Relaxed structures from a DFT study of these cases:
- the reaction Ru(C5H5)(CO)2* + H2 → RuH(CO)2* + CpH on amorphous SiO2 with 4.1 OH per nm², carrying the product of O-H* + RuCpEt(CO)2 → O-Ru(C5H5)(CO)2* + C2H6
- H2 adsorbed on amorphous SiO2 with 4.1 OH per nm², carrying the product of O-H* + RuCpEt(CO)2 → O-Ru(C5H5)(CO)2* + C2H6
- the reaction Ru(C5H5)(CO)2* + H2 → RuH(C5H5)(CO)2* + H* (with that H on an atom that held the fragment, and then RuC7H6O2 leaves to the gas) on amorphous SiO2 with 4.1 OH per nm², carrying the product of O-H* + RuCpEt(CO)2 → O-Ru(C5H5)(CO)2* + C2H6

They can include metastable forms and reference structures, such as a clean host or a free molecule. Learned potentials proposed many of the starting structures, and made any amorphous part.

A slab (C2H12O62RuSi29), relaxed in r2SCAN+rVV10 with the first 34 atoms held:
106
Lattice="12.0481 0 0 -0.1842 12.0409 0 0 0 27.5" pbc="T T F"
H 6.495 8.504 6
H 1.397 2.37 6.221
H 5.891 4.253 6.189
H 11.44 11.547 6.236
O 0.269 11.59 6.618
O 0.771 2.226 6.933
O 8.161 3.645 7.092
H 10.634 4.226 7.212
Si 6.606 3.958 7.436
Si 6.571 8.685 7.449
Si 0.771 0.764 7.654
O 7.192 10.182 7.744
H 2.94 4.14 7.884
Si 9.444 3.98 8.027
O 5.941 2.668 8.148
O 7.549 7.546 8.092
O 5.076 8.57 8.086
O 2.237 0.405 8.21
O 6.488 5.182 8.481
O 9.145 0.083 8.704
O 11.695 0.874 8.784
O 9.067 5.368 8.81
O 3.884 10.753 8.875
O 9.703 2.679 8.951
Si 7.654 6.183 8.968
Si 7.948 10.878 9
Si 3.326 0.06 9.346
Si 10.2 1.178 9.301
Si 4.285 9.267 9.312
O 8.806 9.659 9.647
O 2.968 8.441 9.835
O 6.863 11.426 10.101
O 5.329 9.28 10.562
O 2.308 11.819 10.685
Si 3.02 4.302 9.333
O 3.037 5.898 9.466
O 4.47 1.161 9.657
Si 5.361 2.509 9.657
O 4.385 3.741 9.993
O 1.807 3.621 10.163
O 7.311 6.449 10.522
Si 2.853 7.024 10.579
O 6.559 2.603 10.748
O 10.368 1.11 10.901
Si 9.182 9.482 11.222
O 1.408 6.789 11.278
O 10.654 10.036 11.508
O 11.738 3.297 11.561
O 4.128 7.043 11.596
Si 1.306 3.335 11.68
O 9.007 7.965 11.734
Si 7.1 11.505 11.706
O 9.051 3.19 11.758
Si 10.463 2.377 11.918
Si 4.976 8.403 11.924
O 8.008 0.859 12.014
Si 7.625 2.426 11.951
Si 7.672 7.073 11.957
Si 2.004 0.301 12.134
O 8.13 10.336 12.109
O 1.968 1.937 12.211
O 0.315 11.837 12.362
O 6.409 7.939 12.53
O 1.698 4.596 12.66
O 5.859 11.405 12.739
Si 1.167 6.143 12.754
Si 11.403 10.634 12.811
O 4.021 9.277 12.884
O 7.997 5.932 13.05
O 2.755 11.631 13.253
O 10.723 1.848 13.41
O 7.045 2.765 13.414
O 11.702 6.175 13.35
O 0.229 9.388 13.354
O 1.936 7.218 13.717
O 10.32 11.276 13.86
Si 3.378 10.306 13.964
Si 1.15 8.509 14.363
H 7.958 10.388 14.397
Si 5.939 11.367 14.397
Si 10.256 0.736 14.484
Si 8.563 5.791 14.553
H 5.154 4.38 14.67
O 8.717 1.098 14.832
Si 7.325 1.956 14.823
O 9.692 6.916 14.838
O 9.182 4.361 14.931
Si 11.286 6.564 14.905
O 2.288 9.524 14.88
O 7.135 10.4 14.896
O 6.175 0.833 14.97
O 4.558 10.757 14.951
O 0.097 7.852 15.41
H 8.523 3.813 15.473
O 7.271 5.994 15.607
H 6.879 6.876 15.614
O 11.176 0.766 15.811
H 10.984 4.618 15.799
O 11.606 5.349 15.918
O 7.293 3.065 15.982
Ru 5.739 4.435 16.095
C 4.451 5.738 16.343
H 11.045 1.459 16.46
C 4.485 3.171 16.503
O 3.64 6.541 16.471
O 3.68 2.39 16.733

A slab (H12O60Si29), relaxed in r2SCAN+rVV10 with the first 34 atoms held:
101
Lattice="12.0481 0 0 -0.1842 12.0409 0 0 0 27.5" pbc="T T F"
H 6.495 8.504 6
H 1.397 2.37 6.221
H 5.891 4.253 6.189
H 11.44 11.547 6.236
O 0.269 11.59 6.618
O 0.771 2.226 6.933
O 8.161 3.645 7.092
H 10.634 4.226 7.212
Si 6.606 3.958 7.436
Si 6.571 8.685 7.449
Si 0.771 0.764 7.654
O 7.192 10.182 7.744
H 2.94 4.14 7.884
Si 9.444 3.98 8.027
O 5.941 2.668 8.148
O 7.549 7.546 8.092
O 5.076 8.57 8.086
O 2.237 0.405 8.21
O 6.488 5.182 8.481
O 9.145 0.083 8.704
O 11.695 0.874 8.784
O 9.067 5.368 8.81
O 3.884 10.753 8.875
O 9.703 2.679 8.951
Si 7.654 6.183 8.968
Si 7.948 10.878 9
Si 3.326 0.06 9.346
Si 10.2 1.178 9.301
Si 4.285 9.267 9.312
O 8.806 9.659 9.647
O 2.968 8.441 9.835
O 6.863 11.426 10.101
O 5.329 9.28 10.562
O 2.308 11.819 10.685
Si 3.016 4.297 9.329
O 3.014 5.893 9.456
O 4.472 1.164 9.66
Si 5.362 2.516 9.667
O 4.387 3.75 9.988
O 1.812 3.588 10.153
O 7.314 6.423 10.531
Si 2.849 7.019 10.572
O 6.524 2.616 10.814
O 10.337 1.092 10.903
Si 9.199 9.467 11.214
O 1.408 6.781 11.274
O 11.731 3.271 11.535
O 10.682 9.995 11.502
O 4.137 7.025 11.572
Si 1.3 3.312 11.669
O 8.997 7.956 11.712
Si 7.106 11.483 11.702
O 9.039 3.18 11.76
Si 10.452 2.368 11.905
Si 4.961 8.397 11.911
Si 7.612 2.437 12.002
Si 7.653 7.076 11.964
Si 2.006 0.279 12.142
O 7.946 0.858 12.073
O 8.183 10.361 12.104
O 1.948 1.913 12.219
O 0.327 11.788 12.372
O 6.408 7.995 12.494
O 1.69 4.572 12.641
Si 1.169 6.122 12.747
O 5.859 11.296 12.715
Si 11.425 10.574 12.815
O 3.968 9.253 12.85
O 7.935 6.023 13.146
O 11.708 6.155 13.337
O 2.759 11.615 13.268
O 10.708 1.84 13.399
O 0.229 9.324 13.37
O 7.151 2.774 13.528
O 1.964 7.178 13.707
O 10.35 11.23 13.871
Si 3.357 10.265 13.958
Si 1.16 8.443 14.375
H 7.993 10.298 14.406
Si 5.954 11.229 14.36
Si 10.338 0.698 14.476
Si 8.264 6.388 14.714
O 9.699 7.159 14.729
Si 7.394 1.824 14.831
O 7.136 10.225 14.845
O 6.262 0.689 14.93
O 8.799 1.015 14.891
Si 11.198 6.571 14.855
O 2.278 9.489 14.887
O 4.567 10.671 14.937
H 7.005 8.214 15.179
O 7.11 7.277 15.395
O 0.142 7.747 15.422
O 8.525 5.04 15.564
O 11.325 0.773 15.751
H 7.85 4.386 15.809
O 11.257 5.292 15.839
H 10.371 4.927 15.996
H 11.5 1.629 16.146
O 7.213 2.828 16.102
H 6.983 2.449 16.952
